Relaxed structures: P63/mmc Ta2GaC(0001) on P63/mmc Ru(0001)

3 cells of Ta2GaC(0001) on 4 of Ru(0001), with [01-10] along [11-20]; the film is strained by +0.7% and +0.7% in the plane and −0.5% along its normal. The learned potential PET-MAD placed the film on the substrate, for up to three pairs of terminations. DFT then relaxed up to 6 Å on each side of the interface, with the rest of the substrate held and the rest of the film rigid, and the same atoms of each slab alone.

The interface (6 C, 6 Ga, 24 Ru and 12 Ta atoms), relaxed in r2SCAN+rVV10:
48
Lattice="5.3983 0 0 -2.6992 4.6751 0 0 0 38.4" pbc="T T F"
Ru 0.001 1.557 7.097
Ru 2.7 1.557 7.097
Ru -1.349 3.895 7.097
Ru 1.35 3.895 7.097
Ru 1.35 0.779 9.149
Ru 4.049 0.779 9.149
Ru 0 3.117 9.149
Ru 2.699 3.117 9.149
Ru -0.001 1.557 11.301
Ru 2.699 1.557 11.301
Ru -1.35 3.895 11.301
Ru 1.349 3.895 11.301
Ru 1.34 0.783 13.442
Ru 4.026 0.784 13.424
Ru -0.003 3.111 13.428
Ru 2.694 3.131 13.427
Ru -0.029 1.526 15.538
Ru 2.681 1.595 15.538
Ru -1.317 3.893 15.539
Ru 1.347 3.898 15.551
Ru 1.342 0.785 17.66
Ru 3.912 0.752 17.669
Ru 0.084 3.019 17.665
Ru 2.735 3.26 17.673
Ta 2.23 2.285 19.949
Ta -0.402 0.777 19.952
Ta -0.488 3.926 19.953
C 4.046 2.328 21.18
C 1.344 3.886 21.165
C 1.347 0.77 21.257
Ta 3.158 0.768 22.43
Ta 0.44 2.338 22.431
Ta 3.136 3.873 22.433
Ga 4.945 0.769 24.58
Ga 2.246 2.328 24.58
Ga -0.453 3.886 24.58
Ta 3.143 0.771 26.723
Ta 0.444 2.329 26.723
Ta 3.143 3.888 26.723
C 1.346 0.769 27.969
C 4.045 2.328 27.969
C 1.346 3.886 27.969
Ta 4.945 0.77 29.195
Ta 2.246 2.329 29.195
Ta -0.454 3.887 29.195
Ga 3.152 0.768 31.308
Ga 0.453 2.326 31.308
Ga 3.152 3.885 31.308

The strained slab of P63/mmc Ta2GaC(0001) alone (6 C, 6 Ga and 12 Ta atoms), relaxed in r2SCAN+rVV10:
24
Lattice="5.3983 0 0 -2.6992 4.6751 0 0 0 25.6" pbc="T T F"
Ta 4.938 0.761 7.18
Ta 2.239 2.319 7.18
Ta -0.46 3.877 7.18
C 1.341 0.763 8.341
C 4.04 2.322 8.341
C 1.341 3.88 8.341
Ta 3.142 0.766 9.582
Ta 0.442 2.324 9.582
Ta 3.142 3.882 9.582
Ga 4.943 0.767 11.738
Ga 2.244 2.326 11.738
Ga -0.455 3.884 11.738
Ta 3.141 0.769 13.882
Ta 0.442 2.327 13.882
Ta 3.141 3.886 13.882
C 1.344 0.767 15.128
C 4.043 2.326 15.128
C 1.344 3.884 15.128
Ta 4.942 0.768 16.354
Ta 2.243 2.327 16.354
Ta -0.456 3.885 16.354
Ga 3.15 0.766 18.467
Ga 0.451 2.324 18.467
Ga 3.15 3.883 18.467
